Relaxed point defects in SrCaZn2As3 (C2/m)

Each is one defect in a periodic cell, named by the atoms that it adds and removes. Nearby atoms may have rearranged, and its site needn't be the most stable one. Unless it was free, the lattice is the bulk crystal's, which may come from another functional.

One interstitial Se atom (As24Ca8SeSr8Zn16, charge -2), loosely relaxed in r2SCAN:
57
Lattice="7.9431 -6.3774 0.0248 0.8123 -6.3774 9.4432 -7.9431 -10.6289 -0.0248" pbc="T T T"
As -2.146 -12.727 0.314
As -2.153 -8.518 0.346
As 5.753 -6.325 0.294
As -2.187 -4.212 0.338
Zn 0.255 -4.295 1.284
Zn 0.293 -16.984 1.36
Ca -4.919 -12.667 1.394
Zn 0.309 -8.517 1.405
Zn -1.747 -14.825 1.529
Zn 0.399 -12.752 1.465
Ca -4.847 -8.527 1.542
Ca 3.047 -6.324 1.518
Ca 3.051 -10.613 1.573
Zn -1.973 -10.633 1.718
Zn 5.846 -8.415 1.724
Zn -2.08 -6.386 1.7
As 0.216 -6.409 2.712
As 0.216 -2.124 2.66
As 0.407 -14.911 2.8
As 0.329 -10.617 2.788
Se 2.551 -4.092 3.232
As -3.872 -10.69 3.442
As 3.994 -12.757 3.471
As 3.971 -8.486 3.477
As -3.107 -15.129 3.587
Sr 6.361 -10.633 4.175
Sr -1.581 -8.498 4.192
Sr -1.459 -12.68 4.292
Sr -1.319 -17.221 4.361
Sr 2.359 -14.881 5.242
Sr 2.325 -10.624 5.234
Sr 2.337 -6.334 5.216
Sr -5.565 -12.701 5.304
As 4.674 -12.735 5.968
As -3.252 -10.594 6.005
As 4.645 -8.476 5.957
As -3.219 -14.837 6.157
As 0.406 -21.228 6.63
As 0.415 -8.492 6.604
As 0.465 -12.768 6.683
As 0.524 -16.984 6.754
Zn -5.226 -14.864 7.707
Zn 2.783 -12.743 7.704
Zn 2.714 -8.475 7.679
Zn 2.833 -16.975 7.795
Ca 5.617 -10.597 7.846
Ca -2.304 -16.975 7.895
Ca 5.632 -14.854 7.876
Ca -2.291 -12.729 7.914
Zn 0.432 -19.143 8.043
Zn 0.376 -10.602 7.975
Zn 0.371 -6.359 7.952
Zn 0.446 -14.852 8.075
As -5.086 -16.981 9.02
As 2.864 -10.6 8.988
As 2.912 -19.126 9.12
As 2.919 -14.843 9.121

One interstitial Se atom (As24Ca8SeSr8Zn16), loosely relaxed in r2SCAN:
57
Lattice="7.9431 -6.3774 0.0248 0.8123 -6.3774 9.4432 -7.9431 -10.6289 -0.0248" pbc="T T T"
As -2.173 -8.508 0.337
As -2.198 -4.196 0.328
As -2.153 -12.735 0.378
As 5.723 -6.3 0.35
Zn 0.24 -4.302 1.237
Zn 0.296 -16.986 1.34
Zn 0.402 -12.753 1.433
Ca -4.955 -12.663 1.377
Zn 0.299 -8.53 1.359
Ca -4.852 -8.528 1.534
Ca 2.98 -6.354 1.5
Zn -1.761 -14.84 1.63
Ca 3.042 -10.62 1.562
Zn -1.976 -10.622 1.733
Zn 5.826 -8.427 1.736
Zn -2.093 -6.383 1.702
As 0.205 -2.144 2.615
As 0.204 -6.415 2.663
As 0.427 -14.912 2.771
As 0.319 -10.623 2.751
Se 2.498 -4.056 3.217
As 3.972 -12.787 3.51
As -3.898 -10.715 3.504
As 3.94 -8.535 3.494
As -3.234 -15.246 3.725
Sr 6.401 -10.633 4.179
Sr -1.536 -8.488 4.196
Sr -1.23 -17.242 4.343
Sr -1.44 -12.712 4.267
Sr 2.328 -14.887 5.245
Sr 2.296 -10.608 5.228
Sr 2.288 -6.335 5.197
Sr -5.603 -12.69 5.309
As 4.703 -12.696 5.915
As -3.208 -10.564 5.934
As 4.675 -8.43 5.904
As -3.148 -14.753 6.13
As 0.434 -8.459 6.646
As 0.426 -21.225 6.679
As 0.477 -12.768 6.69
As 0.529 -17.009 6.783
Zn -5.217 -14.87 7.704
Zn 2.787 -12.739 7.672
Zn 2.742 -8.467 7.656
Zn 2.839 -16.986 7.765
Ca -2.272 -16.991 7.906
Ca 5.653 -14.824 7.885
Ca -2.234 -12.692 7.927
Ca 5.627 -10.571 7.876
Zn 0.394 -10.595 7.981
Zn 0.362 -6.342 8.012
Zn 0.443 -19.148 8.099
Zn 0.441 -14.857 8.077
As -5.063 -16.976 9.016
As 2.867 -10.605 8.965
As 2.948 -19.138 9.102
As 2.922 -14.861 9.082
